Relaxed structures: Os3Ti on amorphous SiO2

The learned potential PET-MAD made the oxide and the electrode by melting and quenching. DFT then relaxed the atoms toward forces of 0.1 eV/Å.

A periodic stack of oxide and electrode (O68Os61Si34Ti20), relaxed in r2SCAN:
183
Lattice="10.5 0 0 0 10.5 0 0 0 26.2713" pbc="T T T"
Si 4.952 1.475 0.097
O 1.231 3.302 0.059
Si 1.762 7.464 0.236
O 4.361 10.458 0.176
O 1.398 5.878 0.258
O 5.888 8.329 0.259
O 3.75 2.508 0.362
O 7.897 3.51 0.453
Si 4.403 8.898 0.625
O 8.367 9.302 0.595
Si 2.364 2.851 1.109
O 6.161 1.62 1.163
Si 7.229 8.311 1.159
O 7.886 6.808 1.282
O 1.317 8.343 1.514
Si 7.507 2.408 1.609
O 8.693 1.336 1.909
O 1.849 1.542 1.893
O 2.618 4.022 2.201
O 4.198 8.83 2.233
O 6.768 8.634 2.677
Si 8.169 6.309 2.773
O 10.086 9.614 2.892
O 7.122 3.115 3.043
O 9.22 5.036 3.023
Si 1.079 8.925 3.031
Si 9.351 0.539 3.193
Si 5.318 9.008 3.375
Si 1.577 1.288 3.478
O 1.959 10.197 3.621
O 4.628 3.396 3.732
Si 3.077 3.855 3.749
O 6.814 6.013 3.653
O 5.557 0.061 3.783
O 0.006 1.496 3.805
O 9.094 7.247 3.804
O 1.419 7.607 3.928
O 8.195 0.351 4.287
O 2.315 2.496 4.319
Si 6.094 3.157 4.283
O 2.887 5.302 4.446
Si 9.644 5.825 4.424
O 4.946 8.167 4.687
Si 6.719 0.326 4.895
Si 1.912 6.496 5.047
O 0.503 5.551 5.197
O 6.354 1.885 5.304
Si 6.975 5.748 5.258
O 6.327 4.271 5.475
O 8.567 5.434 5.602
O 6.639 9.633 5.978
O 6.449 6.892 6.26
Si 5.451 8.416 6.284
O 2.26 7.15 6.405
Ti 10.266 4.649 7.231
Os 2.378 2.696 7.347
Ti 6.337 2.798 7.326
Os 4.155 1.09 8
Os 4.091 8.996 8.106
Os 6.522 0.089 8.245
Ti 7.163 6.529 8.255
Os 1.997 7.554 8.449
Os 0.258 2.58 8.549
Os 4.325 3.838 8.516
Os 9.944 0.034 8.554
Os 8.291 1.958 8.551
Os 8.715 8.439 8.63
Os 1.951 4.894 8.723
Os 1.988 10.413 8.787
Os 10.133 6.419 9.041
Os 4.378 6.341 9.056
Os 8.622 4.517 9.162
Os 6.126 8.328 9.522
Os 2.68 2.373 9.839
Os 5.749 2.151 9.902
Os 6.284 4.661 9.887
Ti 0.3 8.85 10.312
Ti 7.892 10.464 10.334
Ti 4.786 10.399 10.363
Ti 0.36 4.014 10.59
Os 3.455 8.123 10.649
Os 1.581 6.475 10.848
Os 8.081 2.689 10.977
Os 8.189 7.461 10.96
Ti 3.493 4.616 11.076
Os 2.219 0.199 11.189
Os 10.138 0.956 11.395
Os 5.593 6.605 11.435
Os 5.823 3.673 12.242
Ti 8.051 5.046 12.175
Os 6.519 9.054 12.204
Os 4.171 1.695 12.425
Os 1.736 2.467 12.397
Os 10.104 6.933 12.469
Os 9.143 9.453 12.503
Os 3.977 9.642 12.711
Os 1.564 8.508 12.764
Ti 6.96 1.258 12.892
Os 9.614 3.113 12.91
Os 1.088 4.943 12.895
Os 3.418 6.69 12.977
Os 1.017 0.292 13.589
Os 3.425 4.064 13.637
Os 7.595 7.108 13.629
Os 5.642 5.419 14.043
Os 5.32 7.995 14.424
Os 5.221 0.294 14.534
Os 9.249 1.022 14.486
Os 9.698 5.532 14.596
Ti 10.124 8.434 14.719
Os 7.583 9.523 14.669
Os 2.868 1.719 14.847
Os 5.362 2.865 14.907
Ti 7.958 3.463 14.86
Ti 1.828 6.295 14.976
Ti 0.832 3.275 15.057
Ti 2.843 9.218 15.054
Os 0.692 0.568 16.114
Os 7.598 7.29 16.216
Os 7.101 1.109 16.287
Ti 3.597 4.22 16.372
Os 6.125 5.093 16.427
Os 5.665 9.303 16.641
Os 4.628 7.011 16.692
Os 4.41 1.164 16.845
Os 9.242 2.253 16.805
Os 10.064 6.895 16.766
Os 8.615 4.775 16.927
Os 1.16 8.875 16.944
Ti 8.725 9.562 16.986
Os 0.821 4.477 17.1
Os 2.302 6.585 17.282
Ti 1.947 2.17 17.556
Ti 6.262 2.97 17.604
Ti 3.35 9.524 17.905
O 2.998 9.663 20.043
O 2.808 2.035 20.249
O 4.24 4.507 20.261
O 7.413 0.333 20.404
O 4.606 7.273 20.481
O 9.433 8.992 20.633
O 5.343 2.19 20.69
Si 2.496 0.56 20.884
Si 3.959 3.039 20.919
Si 4.14 8.765 20.911
O 0.907 0.38 20.983
O 5.187 9.992 21.003
Si 6.076 0.84 21.174
Si 4.513 5.81 21.23
Si 8.133 9.716 21.338
Si 10.407 9.83 21.676
O 7.072 8.739 22.089
O 5.838 5.425 22.152
O 3.229 0.573 22.345
O 3.242 5.844 22.261
O 9.114 0.042 22.397
O 3.477 8.549 22.374
O 3.499 3.302 22.47
O 6.579 1.151 22.688
O 0.672 8.954 22.784
Si 3.212 4.652 23.373
Si 3.609 9.83 23.361
Si 6.427 8.641 23.598
Si 5.871 5.644 23.798
O 5.729 7.243 23.902
O 5.169 9.708 23.878
O 7.926 2.976 24.097
Si 6.959 1.68 24.162
O 1.816 4.649 24.184
O 4.514 4.908 24.345
Si 0.918 9.237 24.36
O 7.786 8.755 24.465
O 2.413 9.907 24.462
O 7.169 5.258 24.709
O 5.538 1.901 24.916
O 10.174 10.053 25.014
O 7.804 0.704 25.125
Si 8.231 4.114 25.224
O 9.781 4.656 25.211
O 0.958 7.859 25.16
Si 8.599 9.839 25.349
Si 0.893 4.67 25.541
O 3.33 7.87 26.254

A periodic stack of oxide and electrode (O68Os61Si34Ti20), relaxed in r2SCAN:
183
Lattice="10.5 0 0 0 10.5 0 0 0 27.06" pbc="T T T"
O 1.427 6.62 0.035
O 2.657 4.321 0.693
O 5.339 9.264 0.914
O 10.076 8.296 1.148
Si 6.762 8.537 1.075
Si 0.536 7.007 1.344
Si 4.254 10.408 1.254
O 7.888 9.645 1.396
O 10.184 5.655 1.639
O 3.006 9.612 1.929
O 10.131 0.335 2.039
O 4.938 1.089 2.116
O 1.697 2.085 2.06
Si 2.449 3.555 2.137
Si 9.342 9.425 2.071
O 6.62 7.427 2.279
O 9.852 3.032 2.563
O 1.495 7.48 2.582
Si 0.249 1.666 2.724
Si 10.358 4.566 2.841
O 3.866 3.334 2.868
O 4.044 7.325 2.884
Si 2.79 8.361 2.929
O 1.474 4.463 3.067
Si 4.708 2.047 3.406
Si 5.503 7.748 3.402
O 9.072 8.866 3.566
O 5.575 9.392 3.734
O 6.069 2.585 4.092
O 9.589 5.214 4.054
O 0.367 1.266 4.306
O 3.787 1.153 4.425
O 2.737 9.054 4.401
O 5.753 7.417 5.002
Si 8.858 8.716 5.171
Si 3.254 10.362 5.205
Si 5.911 9.046 5.316
O 7.403 4.65 5.35
Si 8.811 5.492 5.431
Si 6.712 3.158 5.509
O 8.731 7.14 5.541
O 7.433 9.409 5.678
Si 0.384 0.535 5.758
O 10.067 9.616 5.796
O 7.883 2.098 5.968
O 1.977 0.284 6.106
O 4.636 9.828 6.117
O 5.476 3.142 6.544
O 9.771 4.918 6.582
O 10.249 1.518 6.915
Si 8.611 1.948 7.463
Ti 4.413 9.953 8.247
Ti 10.169 4.505 8.309
Ti 5.06 3.175 8.353
Os 2.282 7.82 8.369
Os 6.783 7.33 8.771
Os 0.66 1.209 9.093
Os 2.201 3.15 9.224
Os 7.702 3.286 9.217
Os 0.202 6.843 9.193
Os 2.893 5.487 9.28
Os 8.311 0.589 9.411
Os 4.486 7.686 9.502
Os 5.611 5.241 9.629
Os 6.369 9.622 9.733
Os 2.223 9.912 9.684
Os 8.447 5.578 9.834
Os 8.764 8.363 9.763
Os 3.954 1.298 9.962
Ti 10.419 9.956 10.805
Ti 6.375 1.726 10.913
Os 1.999 7.588 10.923
Ti 9.287 2.292 11.035
Ti 1.096 4.753 10.969
Ti 4.017 3.647 11.145
Ti 6.717 7.092 11.358
Os 1.561 1.933 11.492
Os 9.998 7.285 11.639
Ti 4.63 9.419 11.626
Os 6.685 4.254 11.685
Os 3.986 6.166 11.672
Ti 7.851 9.729 12.185
Os 9.07 5.085 12.334
Os 1.956 9.942 12.398
Os 3.9 1.304 12.67
Os 10.094 0.592 13.058
Os 0.14 3.311 13.168
Os 8.016 2.409 13.326
Os 2.831 3.783 13.345
Ti 1.385 5.895 13.462
Os 2.936 7.908 13.455
Os 6.139 0.43 13.551
Os 5.497 2.996 13.627
Os 8.18 7.334 13.605
Os 5.716 8.204 13.645
Os 10.499 8.616 13.703
Os 4.923 5.733 13.986
Os 1.812 1.502 14.149
Os 7.333 4.908 14.131
Ti 3.481 10.11 14.842
Os 9.799 5.524 14.88
Os 8.513 9.881 14.936
Ti 9.912 1.488 15.444
Os 2.999 5.344 15.636
Os 1.474 7.629 15.587
Os 3.523 2.692 15.695
Os 0.973 3.606 15.709
Os 4.134 7.641 15.722
Os 6.098 9.491 15.763
Ti 6.632 1.653 15.857
Os 8.628 3.517 15.884
Os 5.719 4.13 15.988
Os 6.68 6.784 16.009
Os 9.305 7.658 15.968
Os 0.146 9.713 16.783
Ti 1.969 1.374 17.124
Os 4.43 0.38 17.215
Os 0.526 5.848 17.238
Os 2.555 9.22 17.323
Os 8.524 1.139 17.478
Os 8.436 5.588 17.588
Os 7.952 9.129 17.561
Os 2.69 4.107 17.756
Os 2.896 6.761 17.842
Os 5.091 5.591 17.922
Os 5.264 8.379 17.902
Os 7.277 3.365 18.04
Ti 10.354 3.504 17.999
Os 4.843 2.65 18.101
Ti 10.253 8.034 18.495
Ti 6.437 0.227 18.877
Ti 6.885 6.77 19.091
O 0.204 3.402 20.039
Si 4.235 2.639 20.415
O 2.617 2.243 20.649
O 6.458 10.28 20.684
O 0.399 0.836 20.928
Si 1.097 2.303 20.998
O 6.362 5.943 20.98
O 0.002 8.469 20.959
O 4.44 4.078 21.258
Si 10.371 4.346 21.393
O 4.845 1.649 21.58
O 8.768 4.331 21.593
O 0.393 5.876 21.592
Si 0.345 9.943 21.749
Si 5.593 0.28 21.928
Si 7.675 5.473 21.921
O 8.517 6.859 21.965
Si 10.105 7.233 22.019
Si 5.271 5.142 22.064
O 0.757 3.3 22.277
O 4.487 9.639 22.377
O 1.79 9.719 22.418
O 9.567 10.046 22.756
O 6.626 4.814 22.991
O 4.255 5.968 22.981
O 6.578 0.608 23.191
Si 3.152 9.485 23.273
O 10.343 7.782 23.543
O 3.058 8.022 23.968
Si 9.382 9.045 24.041
O 10.461 2.033 24.339
O 7.933 8.368 24.292
O 3.183 0.087 24.432
Si 4.001 6.773 24.37
Si 6.479 0.823 24.78
O 5.456 7.349 24.82
O 5.164 1.721 25.168
O 7.926 1.39 25.321
Si 6.649 8.326 25.297
O 9.777 10.019 25.288
Si 9.541 1.151 25.407
O 6.167 9.864 25.433
Si 3.652 1.176 25.51
O 2.479 2.293 25.486
O 3.276 5.806 25.479
Si 0.907 2.685 25.553
O 0.996 4.306 25.747
Si 2.112 5.256 26.511
O 10.412 1.862 26.643
O 7.119 7.79 26.749
O 3.662 0.537 26.971

A periodic stack of oxide and electrode (O68Os61Si34Ti20), relaxed in r2SCAN:
183
Lattice="10.5 0 0 0 10.5 0 0 0 27.5119" pbc="T T T"
Si 2.715 4.796 0.002
O 0.361 1.455 0.096
Si 1.254 8.947 0.231
O 1.133 4.942 0.4
Si 0.046 6.158 0.474
O 0.885 7.494 0.771
O 3.533 3.964 1.152
Si 3.666 2.333 1.251
O 6.033 7.856 1.294
O 1.335 9.967 1.488
Si 0.915 1.038 1.569
O 9.455 6.114 1.67
O 2.263 1.852 1.906
O 4.887 1.702 2.101
O 6.729 10.293 2.349
Si 6.55 8.669 2.593
O 10.255 1.343 2.67
O 8.029 8.053 2.989
Si 5.979 1.045 3.09
Si 9.132 6.843 3.083
O 6.838 2.336 3.632
O 5.283 8.515 3.645
O 0.087 7.191 3.799
O 8.459 5.696 3.994
O 10.123 3.575 4.144
Si 10.173 1.944 4.179
O 3.031 10.273 4.333
O 5.498 0.363 4.506
O 3.642 2.293 4.551
Si 4.496 9.574 4.629
O 4.787 4.681 4.849
O 2.214 5.567 4.838
O 1.032 1.458 4.873
O 8.797 1.511 5.012
Si 9.282 4.709 4.966
Si 2.59 1.139 5.137
Si 7.484 2.504 5.12
Si 0.935 6.602 5.082
Si 4.588 3.181 5.491
O 8.079 3.893 5.7
Si 3.535 5.303 5.743
O 10.319 5.63 5.829
O 1.659 7.823 5.852
O 6.023 2.503 6.074
O 4.234 8.883 6.054
O 3.543 3.846 6.649
O 2.813 1.236 6.719
O 3.834 6.533 6.715
Si 3.01 8.034 6.829
Ti 2.545 2.567 8.131
Ti 6.219 2.082 8.26
Ti 5.169 7.623 8.922
Os 2.475 8.466 9.047
Os 8.18 0.568 9.053
Os 0.546 4.177 9.34
Os 9.689 6.608 9.258
Os 2.158 0.369 9.37
Os 10.386 1.612 9.37
Os 7.842 8.588 9.405
Os 8.449 3.581 9.541
Os 10.425 9.22 9.553
Os 4.328 1.891 9.84
Os 5.323 10.017 9.949
Os 5.87 4.096 10.099
Os 1.739 6.346 10.061
Os 3.347 4.569 10.416
Os 7.561 5.964 10.402
Os 6.773 1.776 10.828
Os 1.964 2.558 10.956
Os 3.963 7.864 11.004
Ti 10.099 5.389 11.404
Ti 8.582 10.355 11.404
Os 0.627 0.264 11.549
Ti 9.689 2.622 11.543
Os 9.239 7.87 11.539
Os 6.486 8.2 11.479
Ti 3.21 10.316 11.544
Os 1.321 8.151 11.745
Os 5.311 5.899 11.756
Ti 7.274 3.984 12.256
Ti 4.387 2.973 12.412
Os 5.905 0.035 12.566
Ti 2.695 5.882 12.8
Os 0.961 3.908 13.203
Os 2.249 1.663 13.337
Os 7.665 1.698 13.37
Ti 7.772 6.517 13.385
Os 0.1 6.617 13.644
Os 7.811 9.108 13.598
Os 10.373 9.368 13.646
Os 5.105 8.049 13.701
Os 10.181 1.393 13.822
Os 9.117 4.279 13.947
Os 2.444 8.293 13.982
Os 3.885 10.317 13.991
Os 5.296 5.254 14.102
Os 3.236 3.938 14.716
Ti 6.034 2.858 14.999
Ti 6.23 10.43 15.369
Os 1.108 2.543 15.544
Os 3.674 1.639 15.58
Os 3.535 6.432 15.582
Os 6.462 7.296 15.641
Os 8.681 0.474 15.719
Os 1.111 5.116 15.651
Os 9.173 6.061 15.923
Os 0.895 7.755 15.899
Ti 8.846 8.477 15.854
Ti 8.888 2.931 16.037
Ti 1.233 10.415 15.964
Os 6.859 4.76 16.297
Ti 3.958 8.93 16.366
Os 4.84 3.39 17.392
Os 2.796 4.84 17.532
Os 4.886 0.74 17.595
Os 6.547 9.134 17.556
Os 10.403 1.216 17.653
Os 2.477 1.926 17.754
Os 0.525 3.667 17.775
Os 5.201 6.628 17.809
Os 0.459 6.25 17.9
Os 2.777 7.425 18.011
Os 8.734 4.622 18.063
Os 0.387 8.806 18.116
Ti 8.03 7.084 18.232
Ti 7.077 1.625 18.273
Os 8.773 9.902 18.278
Os 2.577 10.01 18.322
Os 6.374 4.69 18.766
Ti 4.722 8.979 19.299
O 6.586 1.672 20.119
Si 9.371 0.14 20.476
O 9.912 1.701 20.754
O 0.047 9.652 21.126
O 0.242 6.85 21.202
O 5.447 9.902 21.223
O 0.586 4.129 21.329
Si 6.621 0.688 21.369
O 8.078 0.017 21.524
Si 10.393 2.733 21.871
Si 0.042 8.291 21.98
Si 0.719 5.564 22.088
O 3.88 8.044 22.418
O 2.235 5.939 22.593
O 9.077 8.162 22.625
Si 5.057 9.119 22.664
O 6.256 1.387 22.805
O 0.989 2.003 22.843
O 9.165 3.208 22.874
O 1.289 8.345 23.045
O 6.428 8.404 23.108
Si 2.6 7.398 23.227
O 10.268 5.499 23.422
Si 7.94 8.367 23.71
O 4.538 10.24 23.719
Si 9.581 4.195 24.113
Si 5.42 1.058 24.154
Si 0.863 1.993 24.451
O 8.192 9.721 24.544
O 4.617 2.362 24.674
O 8.006 7.119 24.703
O 2.985 7.254 24.791
O 10.392 0.833 24.979
O 0.238 3.415 24.95
O 8.373 4.617 25.108
O 2.248 1.666 25.171
O 6.235 0.62 25.48
Si 3.465 2.481 25.811
Si 8.296 6.064 25.861
Si 7.51 10.252 25.909
O 2.987 3.998 26.118
Si 3.463 7.554 26.304
O 5.034 7.898 26.305
Si 10.101 0.509 26.524
O 9.728 6.258 26.596
O 8.517 0.7 26.733
O 0.063 9.476 26.784
O 7.092 6.297 26.934
O 2.643 8.811 26.921
O 7.274 8.98 26.866
O 3.864 1.804 27.234
Si 6.344 7.72 27.229
O 3.301 6.275 27.282

A periodic stack of oxide and electrode (O68Os61Si34Ti20), relaxed in r2SCAN:
183
Lattice="10.5 0 0 0 10.5 0 0 0 26.381" pbc="T T T"
Si 0.608 2.369 0.073
O 2.675 8.955 0.294
Si 6.484 4.166 0.367
O 5.227 5.166 0.475
O 9.739 2.899 0.79
O 7.846 4.821 0.926
Si 3.729 5.525 0.963
O 7.379 9.382 1.091
O 1.787 2.398 1.173
O 6.215 2.819 1.207
O 10.349 5.362 1.455
Si 9.207 4.225 1.556
O 3.65 6.956 1.724
Si 2.573 8.17 1.727
O 1.079 7.609 1.923
O 3.241 4.397 1.994
O 8.945 7.528 2.136
Si 10.329 6.716 2.346
O 4.1 1.938 2.424
Si 2.779 2.895 2.36
Si 8.223 8.946 2.4
Si 5.63 2.421 2.639
O 9.376 10.006 2.784
O 2.846 9.168 2.945
O 8.949 4.024 3.155
O 6.612 1.302 3.288
O 7.175 8.905 3.646
O 5.617 3.694 3.69
O 2.163 2.952 3.844
O 0.127 1.483 3.896
O 10.352 6.189 3.886
O 6.444 6.415 3.991
Si 9.866 0.107 4.213
Si 9.61 4.84 4.411
Si 6.225 7.964 4.519
Si 3.263 9.111 4.505
O 4.713 8.394 4.581
Si 7.129 1.118 4.833
Si 0.957 2.516 4.845
O 3.421 0.173 4.924
O 8.538 0.452 5.071
O 0.221 9.574 5.063
O 0.109 3.869 5.175
Si 5.775 3.444 5.283
O 7.138 2.607 5.505
O 8.442 5.292 5.453
Si 7.008 5.965 5.455
O 2.297 8.314 5.507
O 5.972 0.257 5.563
O 4.531 2.513 5.745
Si 4.497 0.864 5.881
O 5.928 4.878 6.112
O 6.818 7.502 6.064
O 1.259 1.867 6.266
Si 0.938 8.833 6.38
O 4.235 0.651 7.421
Ti 0.542 1.442 7.976
Os 10.066 7.598 7.961
Ti 5.537 4.925 8.347
Os 0.556 5.481 8.341
Os 4.704 2.515 8.427
Ti 7.435 8.06 8.575
Os 1.25 9.503 8.67
Ti 2.496 7.332 8.854
Ti 3.738 10.247 9.021
Ti 2.988 4.028 9.218
Ti 8.739 5.174 9.296
Os 9.022 10.011 9.338
Os 8.887 1.97 9.779
Os 6.712 3.27 9.837
Os 0.408 3.539 9.846
Os 2.1 1.584 9.89
Os 6.69 0.454 9.96
Os 5.045 8.363 10.019
Os 6.607 6.204 10.206
Os 3.933 6.087 10.517
Os 10.082 7.99 10.513
Os 4.563 2.028 10.812
Os 1.246 5.882 10.789
Os 0.58 10.338 10.914
Os 7.534 8.486 11.158
Ti 2.488 8.632 11.449
Os 8.663 3.691 11.725
Os 4.995 10.209 11.729
Os 2.608 3.546 11.754
Os 8.808 6.177 11.826
Ti 5.559 4.52 11.875
Ti 8.718 0.274 12.006
Os 0.254 2.078 12.023
Os 6.797 1.874 12.299
Os 2.685 0.949 12.401
Os 4.777 7.667 12.645
Os 2.904 5.963 12.871
Os 0.747 7.289 12.882
Ti 0.365 4.535 13.022
Os 0.656 9.893 13.345
Os 4.52 2.624 13.44
Os 8.98 8.272 13.412
Os 6.803 9.762 13.454
Os 6.841 6.785 13.581
Os 9.003 2.484 14.042
Os 7.003 4.136 13.989
Os 2.736 8.37 14.224
Os 4.261 0.063 14.254
Os 1.176 2.098 14.356
Os 9.084 5.672 14.421
Os 2.732 4.06 14.495
Os 9.163 10.482 14.868
Ti 6.527 1.426 14.988
Os 5.292 8.542 15.253
Ti 1.392 6.165 15.382
Os 4.024 6.303 15.495
Os 0.282 8.422 15.515
Os 1.944 10.452 15.515
Os 5.173 4.005 15.61
Ti 7.86 8.341 15.624
Os 3.796 1.944 15.881
Os 0.147 4.038 15.898
Os 6.799 5.976 16.106
Ti 8.135 3.833 16.457
Os 10.489 1.559 16.586
Os 8.036 1.22 16.952
Os 9.53 6.547 16.96
Os 2.742 4.257 17.134
Os 4.028 10.179 17.169
Os 6.513 9.838 17.391
Os 4.833 7.743 17.544
Ti 5.455 2.269 17.636
Os 1.989 7.085 17.611
Os 9.237 9.32 17.578
Os 1.191 9.673 17.791
Os 2.271 1.425 17.866
Ti 4.804 5.274 17.954
Os 7.359 7.561 18.05
Ti 0.614 4.974 18.279
O 5.678 3.864 19.021
Ti 10.254 7.489 19.14
Ti 3.1 8.943 19.077
Si 2.562 3.263 19.327
O 0.974 3.646 19.933
O 10.248 5.761 20.331
O 3.648 3.513 20.621
O 8.772 3.568 20.635
Si 5.242 3.858 20.582
Si 10.263 4.23 20.883
O 8.356 1.023 21.217
O 6.245 2.742 21.209
O 5.496 5.357 21.242
O 9.675 9.016 21.242
O 7.629 7.055 21.407
Si 7.834 2.545 21.488
Si 9.052 10.375 22.087
Si 6.402 6.304 22.198
Si 8.683 8.017 22.155
O 0.107 3.679 22.375
O 7.98 9.355 22.822
O 5.638 7.535 22.964
O 7.946 2.81 23.08
O 10.005 0.542 23.236
O 7.078 5.351 23.294
O 9.503 7.193 23.278
O 1.375 5.263 23.775
Si 0.248 4.118 23.916
Si 7.765 4.098 24.03
O 3.974 9.447 24.128
Si 5.318 8.469 24.251
O 2.269 7.556 24.405
O 9.266 4.519 24.473
Si 10.069 0.077 24.815
Si 9.808 7.663 24.814
O 0.109 9.066 24.777
O 6.405 9.407 24.939
Si 1.684 6.202 25.026
O 0.878 3.191 25.08
O 6.78 3.711 25.234
Si 3.265 8.48 25.251
O 8.594 0.094 25.473
O 4.641 7.576 25.455
O 0.224 6.615 25.609
O 8.418 7.907 25.587
O 0.5 0.877 25.844
Si 7.682 9.329 25.888
O 2.66 5.552 26.118

A periodic stack of oxide and electrode (O68Os61Si34Ti20), relaxed in r2SCAN:
183
Lattice="10.5 0 0 0 10.5 0 0 0 27.4163" pbc="T T T"
Si 1.187 0.028 0.201
O 6.231 4.161 0.226
Si 1.232 5.679 0.469
O 1.829 1.442 0.749
O 8.335 8.802 0.785
Si 0.858 2.752 0.952
O 5.311 7.505 0.962
O 1.356 4.257 1.236
O 1.473 9.378 1.288
O 0.845 6.838 1.544
Si 6.207 4.745 1.717
O 7.495 5.799 1.896
O 4.744 5.336 2.109
O 10.367 2.467 2.215
O 7.039 10.482 2.213
Si 4.571 6.954 2.281
Si 1.58 8.1 2.283
Si 8.252 9.378 2.276
O 3.098 7.569 2.47
O 9.653 10.099 2.681
O 6.802 3.822 2.949
Si 7.93 4.997 3.288
O 9.469 4.582 3.447
O 7.931 8.219 3.373
Si 6.737 0.785 3.574
Si 10.405 3.278 3.638
O 5.423 7.414 3.554
O 0.95 8.625 3.701
O 5.279 1.399 3.783
O 7.975 1.718 3.968
Si 0.179 10.065 3.975
O 1.443 3.406 4.136
O 1.305 0.717 4.231
Si 6.858 7.398 4.289
O 7.496 5.93 4.535
O 6.916 10.198 4.772
O 9.957 2.483 4.996
Si 1.69 2.088 5.139
O 3.295 2.042 5.189
O 9.643 10.36 5.213
Si 4.643 1.266 5.297
Si 8.87 1.309 5.281
O 4.523 10.134 5.658
O 6.428 7.96 5.768
Si 6.01 9.504 5.895
O 5.593 1.885 6.459
O 8.151 1.544 6.676
O 1.336 2.189 6.72
O 6.533 10.11 7.314
Si 6.754 1.392 7.539
Ti 1.339 2.37 8.578
Os 0.302 8.132 8.885
Ti 6.574 9.313 9.108
Ti 2.798 9.767 9.163
Os 0.439 0.056 9.43
Os 9.742 4.578 9.624
Os 2.259 6.724 9.554
Os 7.008 1.756 9.845
Os 6.423 6.639 9.871
Os 8.681 7.995 9.92
Os 9.509 2.194 9.989
Os 3.86 2.377 9.957
Os 4.329 7.922 10.132
Os 4.352 4.981 10.245
Os 1.816 4.274 10.355
Os 4.914 0.127 10.535
Os 6.811 4.136 10.611
Os 0.378 6.337 11.24
Os 1.313 8.741 11.168
Os 7.718 10.238 11.197
Ti 2.202 1.238 11.284
Os 8.353 5.982 11.478
Os 10.178 0.375 11.77
Os 6.697 8.082 11.847
Ti 3.122 6.426 11.948
Os 9.896 3.892 11.982
Ti 5.591 2.387 12.075
Os 3.404 9.309 12.309
Os 3.413 3.655 12.357
Os 9.431 8.348 12.364
Os 8.277 2.004 12.471
Os 5.411 5.312 12.644
Os 5.715 10.378 12.974
Os 1.323 4.571 13.409
Ti 7.632 4.376 13.524
Os 3.316 1.276 13.617
Os 0.58 2.079 13.565
Os 9.753 6.026 13.697
Os 1.062 9.968 13.741
Ti 1.526 7.467 13.771
Os 4.976 7.815 13.767
Ti 8.433 10.153 13.972
Os 7.658 7.568 14.197
Os 6.796 1.745 14.451
Os 5.061 3.586 14.556
Os 3.468 5.859 14.66
Os 3.413 9.473 14.976
Os 2.624 3.31 15.213
Os 6.111 5.867 15.231
Ti 9.447 2.817 15.255
Os 10.133 8.1 15.289
Os 6.179 9.571 15.395
Os 10.055 0.091 15.828
Ti 4.625 1.122 15.868
Ti 0.853 5.341 15.882
Os 8.59 5.652 15.96
Ti 1.757 1.037 16.054
Os 7.146 3.603 16.384
Os 4.61 7.63 16.361
Os 2.012 7.605 16.461
Os 7.739 0.953 16.595
Ti 7.775 8.123 16.876
Os 4.632 3.454 17.206
Os 3.267 5.46 17.255
Os 1.804 3.151 17.649
Os 9.742 4.071 17.636
Os 3.064 9.679 17.557
Os 5.883 5.707 17.713
Os 10.113 6.871 17.725
Os 0.47 9.279 17.811
Os 10.016 1.588 17.934
Os 5.864 10.15 17.956
Os 4.17 1.398 18.352
Ti 6.948 2.431 18.596
Os 8.415 10.009 18.609
Ti 1.328 5.391 18.848
Ti 7.999 5.401 18.891
Ti 3.695 7.41 18.851
Os 6.5 7.867 18.897
Ti 1.654 0.888 19.06
Ti 9.054 8.063 19.732
Si 0.22 3.011 19.802
O 7.502 3.881 20.11
O 2.502 6.384 20.168
O 1.476 1.997 20.729
O 9.795 3.205 21.24
Si 8.39 3.976 21.466
O 8.793 5.59 21.692
Si 2.418 6.281 21.77
O 9.643 8.103 21.947
O 2.594 10.497 22.008
Si 1.621 1.323 22.184
O 0.876 6.103 22.227
O 3.21 4.955 22.289
O 3.006 7.736 22.261
O 0.16 0.566 22.427
Si 9.852 6.502 22.544
O 7.469 3.468 22.696
Si 10.127 9.547 22.791
Si 2.526 9.139 22.913
O 2.259 2.504 23.163
O 4.833 3.088 23.329
Si 3.336 3.76 23.402
O 0.977 8.919 23.439
O 8.74 9.845 23.545
Si 6.4 2.832 23.739
O 6.846 1.255 23.927
O 9.626 6.201 24.115
O 3.404 9.495 24.208
Si 8.13 0.47 24.543
O 3.062 4.609 24.805
O 9.312 1.526 24.954
O 6.559 3.548 25.163
O 2.448 7.333 25.251
Si 2.897 8.887 25.616
Si 3.221 5.95 25.727
Si 9.447 6.211 25.743
O 4.783 6.346 25.911
O 7.835 10.176 25.925
O 9.207 7.789 26.025
O 8.281 5.173 26.198
O 6.688 7.961 26.249
O 1.8 9.904 26.239
Si 9.524 1.796 26.545
Si 7.357 3.869 26.512
O 0.237 5.755 26.607
Si 8.041 8.724 26.632
O 4.167 8.842 26.591
Si 5.235 7.643 26.79
O 0.152 2.892 26.899
O 8.149 2.533 27.03
O 10.119 0.433 27.268
O 2.716 5.789 27.253
